Relaxed structures from a DFT study of Be on Ga's site at the As core of the 30° Shockley partial in GaAs (F-43m)

They can include metastable forms and reference structures, such as a clean host or a free molecule. Learned potentials proposed many of the starting structures, and made any amorphous part.

The host after the guest has left (288 As and 288 Ga atoms), relaxed in r2SCAN:
576
Lattice="21.4436 -19.6645 0.9696 20.3312 19.6645 -0.8532 0 0 16.0337" pbc="T T T"
As 12.492 9.404 -0.358
Ga 28.726 10.23 -0.287
As 17.193 6.13 -0.186
As 24.152 6.124 -0.154
Ga 19.512 6.939 -0.153
Ga 26.458 6.94 -0.206
As 19.487 9.394 -0.165
As 26.428 9.391 -0.211
Ga 14.825 10.211 -0.233
Ga 21.803 10.207 -0.159
As 14.851 12.673 -0.203
Ga 17.257 3.676 -0.122
Ga 24.218 3.671 -0.099
As 21.806 12.663 -0.121
Ga 17.181 13.483 -0.132
Ga 24.118 13.481 -0.148
As 24.143 15.934 -0.067
Ga 15.207 0.406 0.034
As 17.244 15.941 -0.042
Ga 19.571 16.774 -0.017
As 12.961 -0.462 0.116
Ga 26.86 -2.86 0.238
Ga 12.984 -2.923 0.266
As 29.295 -6.936 0.407
As 31.642 -3.585 0.398
Ga 10.734 -6.305 0.452
Ga 31.623 -6.068 0.499
As 10.754 -3.899 0.462
As 8.393 -7.003 0.596
Ga 6.112 -2.892 0.737
Ga 33.998 -2.809 0.865
As 6.155 -0.429 0.936
Ga 3.914 0.434 0.994
As 41.193 -0.426 1.111
Ga 38.913 0.415 1.174
As 4.226 2.88 1.225
As 34.164 -0.368 1.292
Ga 6.6 3.662 1.316
As 6.644 6.128 1.395
Ga 34.49 3.748 1.512
As 34.528 6.188 1.542
Ga 8.987 6.924 1.569
Ga 11.327 10.251 1.62
As 11.428 2.796 1.691
As 32.19 2.993 1.68
As 13.688 6.125 1.722
Ga 29.909 6.997 1.673
As 29.894 9.433 1.691
As 9.581 -0.635 1.818
Ga 13.741 3.664 1.797
As 27.621 6.134 1.79
Ga 16.013 6.941 1.804
As 15.998 9.399 1.784
As 22.963 9.392 1.841
Ga 18.322 10.21 1.837
Ga 25.273 10.208 1.803
As 25.269 12.658 1.836
As 18.438 2.857 1.904
As 25.38 2.855 1.911
Ga 20.746 3.672 1.916
Ga 27.678 3.679 1.852
As 20.681 6.125 1.859
Ga 22.992 6.939 1.851
As 18.335 12.668 1.875
Ga 20.655 13.485 1.892
As 23.217 -0.421 2.048
As 30.042 -0.409 1.956
Ga 18.601 0.406 2.046
Ga 25.517 0.402 2.01
As 20.701 15.941 1.98
Ga 23.016 16.775 1.958
As 16.321 -0.422 2.069
Ga 11.779 0.374 2.072
As 18.726 -16.788 2.218
Ga 21.04 -15.956 2.186
As 21.043 -3.686 2.187
Ga 16.419 -2.875 2.194
Ga 23.356 -2.873 2.191
As 21.109 -13.501 2.263
Ga 16.501 -12.669 2.317
Ga 23.432 -12.685 2.276
As 16.505 -10.22 2.336
As 23.453 -10.228 2.299
Ga 18.814 -9.407 2.294
Ga 25.781 -9.419 2.349
As 18.791 -6.954 2.271
As 25.77 -6.96 2.314
Ga 14.168 -6.168 2.33
Ga 21.103 -6.141 2.258
As 14.135 -3.718 2.273
As 28.051 -3.679 2.287
Ga 30.372 -2.822 2.324
Ga 11.89 -9.469 2.446
Ga 28.095 -6.137 2.384
Ga 9.582 -3.027 2.423
Ga 32.168 0.654 2.386
As 30.45 -10.261 2.491
As 11.886 -7.042 2.451
As 32.791 -6.935 2.538
Ga 7.243 -6.185 2.621
As 7.257 -3.746 2.69
Ga 35.132 -6.153 2.759
As 35.187 -3.693 2.85
Ga 37.541 -2.892 2.941
Ga 7.495 0.356 2.894
As 2.79 -0.425 2.977
Ga 0.519 0.422 3.043
As 37.783 -0.439 3.164
Ga 35.5 0.366 3.265
As 7.815 2.796 3.306
As 35.615 2.854 3.47
Ga 10.19 3.575 3.636
As 10.167 6.066 3.599
Ga 33.381 6.995 3.568
Ga 31.085 3.85 3.695
As 31.051 6.264 3.683
Ga 12.492 6.93 3.7
As 12.494 9.406 3.65
Ga 28.737 10.232 3.716
As 14.941 2.853 3.839
As 28.841 2.862 3.845
As 17.194 6.129 3.823
Ga 26.464 6.951 3.8
As 19.489 9.395 3.843
As 26.433 9.401 3.796
Ga 14.825 10.218 3.777
Ga 21.805 10.211 3.849
As 14.845 12.683 3.808
As 21.915 2.853 3.933
Ga 17.254 3.674 3.887
Ga 24.217 3.671 3.909
As 24.158 6.126 3.853
Ga 19.512 6.94 3.855
As 21.813 12.666 3.884
Ga 17.176 13.487 3.882
Ga 24.126 13.489 3.855
As 24.169 15.942 3.93
Ga 15.13 0.403 4.039
Ga 22.054 0.401 4.043
Ga 28.912 0.381 3.981
As 17.233 15.945 3.981
Ga 19.561 16.774 3.999
As 12.858 -0.438 4.123
As 19.759 -0.416 4.063
As 26.627 -0.422 4.058
As 22.183 -16.783 4.185
Ga 17.577 -15.963 4.239
Ga 24.521 -15.957 4.203
As 17.574 -3.688 4.21
As 24.531 -3.692 4.221
Ga 19.875 -2.869 4.181
As 17.642 -13.505 4.308
As 24.59 -13.501 4.284
Ga 19.954 -12.684 4.274
As 19.969 -10.227 4.298
Ga 22.286 -9.413 4.299
As 15.326 -6.961 4.336
As 22.268 -6.957 4.274
Ga 17.629 -6.14 4.276
Ga 24.589 -6.147 4.301
Ga 12.954 -2.894 4.257
Ga 26.849 -2.867 4.256
Ga 26.932 -12.705 4.361
As 13.048 -10.236 4.442
As 26.956 -10.236 4.366
Ga 15.349 -9.408 4.351
As 29.299 -6.936 4.414
Ga 10.715 -6.205 4.441
As 10.693 -3.776 4.444
As 31.658 -3.585 4.403
Ga 29.289 -9.413 4.469
Ga 31.628 -6.069 4.505
As 8.399 -6.993 4.6
Ga 6.145 -2.868 4.727
Ga 34.036 -2.848 4.86
As 6.283 -0.419 4.9
Ga 32.251 0.65 4.869
Ga 4.006 0.412 4.959
As 41.151 -0.425 5.15
Ga 38.861 0.414 5.223
As 4.248 2.865 5.223
As 34.372 -0.435 5.291
Ga 6.629 3.623 5.315
As 6.657 6.103 5.394
Ga 34.51 3.754 5.491
As 32.227 2.975 5.645
As 34.537 6.193 5.551
Ga 8.994 6.916 5.569
Ga 11.327 10.251 5.628
As 9.43 -0.579 5.698
As 11.419 2.789 5.709
As 13.686 6.124 5.73
Ga 29.904 7.014 5.713
As 29.891 9.45 5.714
Ga 13.727 3.66 5.807
Ga 27.671 3.687 5.831
As 27.618 6.143 5.799
Ga 16.011 6.941 5.811
As 16 9.4 5.79
As 22.963 9.393 5.848
Ga 18.324 10.209 5.844
Ga 25.273 10.212 5.81
As 25.269 12.661 5.843
As 18.434 2.858 5.914
As 25.375 2.857 5.92
Ga 20.744 3.67 5.926
As 20.681 6.125 5.867
Ga 22.993 6.939 5.857
As 18.342 12.666 5.88
Ga 20.662 13.487 5.897
As 30.239 -0.353 5.951
Ga 18.579 0.407 6.047
Ga 25.481 0.402 6.048
As 20.718 15.943 5.982
Ga 23.037 16.779 5.954
As 16.287 -0.415 6.065
As 23.191 -0.422 6.074
Ga 11.608 0.341 6.095
As 18.717 -16.788 6.232
Ga 21.036 -15.958 6.199
As 21.038 -3.686 6.202
Ga 16.397 -2.868 6.201
Ga 23.349 -2.874 6.205
As 21.108 -13.502 6.273
Ga 16.506 -12.664 6.325
Ga 23.431 -12.684 6.286
As 16.505 -10.215 6.35
As 23.456 -10.225 6.307
Ga 18.814 -9.403 6.306
As 18.787 -6.951 6.286
As 25.779 -6.952 6.32
Ga 14.154 -6.144 6.338
Ga 21.099 -6.14 6.27
As 14.106 -3.694 6.274
As 28.075 -3.661 6.291
Ga 30.401 -2.786 6.323
Ga 25.785 -9.414 6.355
As 11.861 -6.99 6.443
Ga 28.107 -6.124 6.389
Ga 9.535 -2.869 6.448
As 30.452 -10.267 6.496
Ga 11.878 -9.427 6.452
As 32.788 -6.935 6.549
Ga 7.24 -6.172 6.623
As 7.253 -3.738 6.698
Ga 35.128 -6.151 6.78
As 35.174 -3.691 6.885
Ga 37.523 -2.881 6.963
As 2.851 -0.421 6.952
Ga 7.615 0.337 7.001
Ga 0.569 0.42 7.031
As 37.7 -0.42 7.218
Ga 35.405 0.443 7.349
As 7.81 2.803 7.341
As 35.6 2.9 7.489
Ga 10.174 3.59 7.636
As 10.168 6.077 7.609
Ga 33.374 6.999 7.573
Ga 31.086 3.733 7.681
As 31.071 6.185 7.68
Ga 12.492 6.934 7.707
As 12.497 9.409 7.659
Ga 28.727 10.254 7.725
As 14.931 2.854 7.848
As 28.814 2.887 7.842
As 17.19 6.13 7.831
Ga 26.459 6.949 7.81
As 26.43 9.402 7.805
Ga 14.829 10.215 7.784
As 14.855 12.677 7.814
Ga 28.998 0.441 7.915
As 21.912 2.853 7.944
Ga 17.245 3.674 7.896
Ga 24.217 3.674 7.919
As 24.152 6.128 7.863
Ga 19.51 6.939 7.864
As 19.488 9.396 7.852
Ga 21.805 10.211 7.857
As 21.813 12.668 7.894
Ga 17.185 13.486 7.886
Ga 24.125 13.492 7.861
As 24.165 15.946 7.942
As 26.699 -0.409 8.033
Ga 15.098 0.403 8.043
As 17.251 15.943 7.977
Ga 19.582 16.775 8.003
As 12.82 -0.425 8.123
As 19.722 -0.416 8.078
Ga 22.023 0.399 8.061
As 22.198 -16.785 8.187
Ga 24.536 -15.963 8.198
As 17.554 -3.682 8.219
As 24.542 -3.686 8.226
Ga 19.859 -2.868 8.191
Ga 17.579 -15.959 8.254
As 17.643 -13.501 8.317
As 24.597 -13.505 8.286
Ga 19.955 -12.683 8.284
As 19.973 -10.226 8.305
Ga 22.29 -9.412 8.306
As 15.308 -6.951 8.344
As 22.274 -6.955 8.28
Ga 17.615 -6.135 8.286
Ga 24.596 -6.143 8.306
Ga 12.928 -2.873 8.271
Ga 26.861 -2.859 8.255
Ga 26.938 -12.709 8.353
As 13.031 -10.218 8.449
As 26.958 -10.24 8.368
Ga 15.338 -9.402 8.359
As 29.296 -6.939 8.422
Ga 10.701 -6.164 8.449
As 10.661 -3.737 8.444
As 31.642 -3.587 8.415
Ga 29.289 -9.416 8.473
Ga 31.624 -6.07 8.515
As 8.392 -6.976 8.606
Ga 6.141 -2.87 8.734
Ga 33.998 -2.811 8.883
As 6.275 -0.415 8.93
Ga 4.001 0.416 8.976
As 41.208 -0.426 9.14
Ga 38.924 0.413 9.197
As 4.243 2.871 9.232
As 34.163 -0.369 9.311
Ga 6.614 3.659 9.312
As 6.651 6.128 9.403
Ga 34.491 3.748 9.528
As 34.53 6.189 9.557
Ga 8.993 6.924 9.577
Ga 11.33 10.252 9.637
As 11.41 2.8 9.714
As 32.191 2.995 9.697
As 13.684 6.126 9.74
Ga 29.91 7.01 9.688
As 29.889 9.449 9.705
As 9.421 -0.557 9.816
Ga 13.72 3.663 9.815
As 27.623 6.141 9.806
Ga 16.009 6.94 9.821
As 15.999 9.4 9.802
Ga 25.27 10.21 9.818
As 18.423 2.855 9.923
As 25.382 2.858 9.926
Ga 20.737 3.667 9.934
Ga 27.68 3.684 9.868
As 20.676 6.122 9.876
Ga 22.988 6.937 9.868
As 22.96 9.391 9.857
Ga 18.323 10.212 9.853
As 18.342 12.671 9.892
As 25.265 12.66 9.851
Ga 20.663 13.489 9.908
As 30.043 -0.409 9.972
Ga 25.519 0.403 10.025
As 20.72 15.947 9.997
Ga 23.041 16.781 9.972
As 16.233 -0.412 10.092
As 23.219 -0.421 10.062
Ga 11.601 0.36 10.11
Ga 18.541 0.403 10.066
As 18.733 -16.789 10.235
Ga 21.048 -15.96 10.203
As 21.043 -3.686 10.202
Ga 16.378 -2.863 10.215
Ga 23.355 -2.873 10.207
As 21.114 -13.504 10.278
Ga 16.502 -12.667 10.333
Ga 23.437 -12.688 10.29
As 23.456 -10.23 10.313
Ga 18.814 -9.405 10.31
As 18.79 -6.952 10.286
As 25.772 -6.961 10.327
Ga 21.102 -6.14 10.274
As 14.081 -3.683 10.289
As 28.053 -3.681 10.302
Ga 30.373 -2.822 10.34
As 16.505 -10.217 10.35
Ga 25.783 -9.421 10.358
Ga 14.14 -6.134 10.352
Ga 28.097 -6.138 10.399
Ga 32.168 0.655 10.402
As 30.453 -10.26 10.506
Ga 11.866 -9.397 10.463
As 11.835 -6.948 10.467
Ga 9.521 -2.858 10.468
As 32.793 -6.934 10.555
Ga 7.236 -6.18 10.633
As 7.251 -3.746 10.704
Ga 35.134 -6.152 10.777
As 35.19 -3.693 10.866
Ga 37.545 -2.893 10.958
As 2.864 -0.417 10.985
Ga 7.574 0.391 10.993
Ga 0.573 0.417 11.056
As 37.784 -0.439 11.181
Ga 35.503 0.365 11.279
As 7.782 2.839 11.343
As 35.619 2.853 11.483
Ga 10.155 3.59 11.634
As 10.164 6.078 11.621
Ga 33.378 7.005 11.572
Ga 31.086 3.853 11.709
As 31.05 6.267 11.696
Ga 12.49 6.93 11.718
As 12.495 9.407 11.669
Ga 28.736 10.233 11.734
As 17.185 6.123 11.841
Ga 26.463 6.952 11.816
As 26.431 9.403 11.812
Ga 14.825 10.218 11.794
As 14.847 12.683 11.825
As 14.918 2.847 11.858
As 21.913 2.852 11.947
As 28.842 2.864 11.859
Ga 17.24 3.665 11.908
Ga 24.217 3.67 11.924
As 24.157 6.125 11.869
Ga 19.505 6.935 11.873
As 19.487 9.392 11.86
Ga 21.804 10.209 11.866
As 21.814 12.667 11.902
Ga 17.179 13.487 11.899
Ga 24.129 13.489 11.873
Ga 28.915 0.382 11.996
As 17.237 15.945 11.996
As 24.173 15.946 11.957
Ga 19.567 16.775 12.013
As 19.75 -0.418 12.062
As 26.63 -0.422 12.071
Ga 15.04 0.397 12.089
Ga 22.049 0.399 12.05
As 22.195 -16.785 12.2
Ga 24.531 -15.962 12.208
As 17.565 -3.687 12.213
As 24.534 -3.694 12.235
Ga 19.869 -2.87 12.191
As 12.725 -0.432 12.19
Ga 17.58 -15.964 12.254
As 17.645 -13.506 12.321
As 24.595 -13.503 12.296
Ga 19.957 -12.686 12.288
As 19.972 -10.229 12.311
Ga 22.289 -9.414 12.312
As 15.32 -6.957 12.338
As 22.271 -6.958 12.287
Ga 17.625 -6.139 12.286
Ga 24.592 -6.15 12.315
Ga 12.921 -2.875 12.302
Ga 26.852 -2.868 12.271
Ga 26.931 -12.694 12.362
As 13.042 -10.222 12.435
As 26.957 -10.229 12.378
Ga 15.346 -9.404 12.361
As 29.3 -6.935 12.43
As 31.658 -3.584 12.419
Ga 29.29 -9.411 12.483
Ga 10.674 -6.128 12.492
Ga 31.629 -6.069 12.521
As 10.624 -3.668 12.507
As 8.385 -6.988 12.619
Ga 6.161 -2.901 12.75
Ga 34.036 -2.848 12.876
As 6.34 -0.439 12.938
Ga 32.249 0.651 12.885
Ga 4.052 0.419 12.998
As 41.165 -0.423 13.153
Ga 38.874 0.414 13.23
As 4.246 2.878 13.244
As 34.371 -0.434 13.304
Ga 6.6 3.689 13.322
As 6.646 6.147 13.412
Ga 34.511 3.753 13.5
As 34.537 6.192 13.554
Ga 8.991 6.929 13.587
Ga 11.328 10.254 13.646
As 11.376 2.781 13.733
As 32.227 2.976 13.659
Ga 29.904 7.009 13.728
As 29.89 9.444 13.729
Ga 13.712 3.64 13.829
Ga 27.671 3.685 13.846
As 13.673 6.108 13.752
As 27.617 6.141 13.815
Ga 16.003 6.93 13.829
As 15.994 9.392 13.808
Ga 25.269 10.202 13.829
As 18.435 2.855 13.927
As 25.375 2.855 13.935
Ga 20.745 3.668 13.941
As 20.679 6.122 13.883
Ga 22.991 6.935 13.873
As 22.959 9.389 13.866
Ga 18.32 10.204 13.861
As 18.34 12.663 13.897
As 25.259 12.652 13.866
Ga 20.66 13.484 13.915
As 30.239 -0.352 13.968
Ga 18.591 0.404 14.049
As 20.714 15.942 13.999
Ga 23.031 16.779 13.978
As 16.302 -0.424 14.06
As 23.194 -0.425 14.08
Ga 25.483 0.401 14.059
As 18.721 -16.787 14.246
Ga 21.04 -15.959 14.212
As 21.04 -3.689 14.21
Ga 16.406 -2.876 14.212
Ga 23.352 -2.877 14.217
As 21.109 -13.502 14.288
Ga 16.507 -12.666 14.336
Ga 23.433 -12.683 14.299
As 23.457 -10.225 14.322
Ga 18.816 -9.406 14.317
As 18.791 -6.954 14.293
As 25.779 -6.952 14.336
Ga 21.102 -6.142 14.282
As 14.116 -3.712 14.279
As 28.076 -3.66 14.308
Ga 30.401 -2.786 14.339
Ga 11.613 0.369 14.263
As 16.507 -10.218 14.356
Ga 25.785 -9.414 14.371
As 11.867 -7.009 14.437
Ga 14.161 -6.162 14.35
Ga 28.107 -6.124 14.406
As 30.452 -10.257 14.516
Ga 11.88 -9.444 14.452
As 32.789 -6.933 14.567
Ga 9.53 -3.001 14.629
Ga 7.233 -6.204 14.65
As 7.227 -3.767 14.742
Ga 35.128 -6.15 14.795
As 35.173 -3.69 14.901
Ga 37.522 -2.879 14.976
As 2.847 -0.418 14.969
Ga 0.568 0.421 15.037
Ga 7.342 0.416 15.03
As 37.7 -0.418 15.225
As 9.522 -0.619 15.294
As 7.757 2.843 15.343
Ga 35.404 0.445 15.361
As 35.598 2.903 15.503
As 10.155 6.076 15.631
Ga 33.378 6.981 15.58
Ga 10.151 3.591 15.663
Ga 31.085 3.729 15.697
As 31.071 6.178 15.696
Ga 12.486 6.927 15.728
Ga 28.997 0.439 15.932
As 14.946 2.848 15.863
As 28.812 2.884 15.859
As 26.696 -0.41 16.05
As 21.915 2.851 15.958
As 19.742 -0.419 16.079
Ga 22.037 0.397 16.069
As 22.192 -16.783 16.206
Ga 24.526 -15.957 16.219
As 17.57 -3.692 16.225
As 24.541 -3.687 16.242
Ga 19.871 -2.872 16.201
Ga 17.578 -15.957 16.267
As 17.641 -13.5 16.332
As 24.592 -13.5 16.304
Ga 19.954 -12.683 16.298
As 19.972 -10.226 16.321
Ga 22.29 -9.412 16.322
As 22.274 -6.955 16.296
Ga 17.626 -6.145 16.296
Ga 24.595 -6.144 16.323
Ga 26.929 -12.697 16.381
As 13.039 -10.242 16.447
As 26.955 -10.231 16.391
Ga 15.344 -9.418 16.371
As 15.323 -6.969 16.35
Ga 29.287 -9.411 16.494
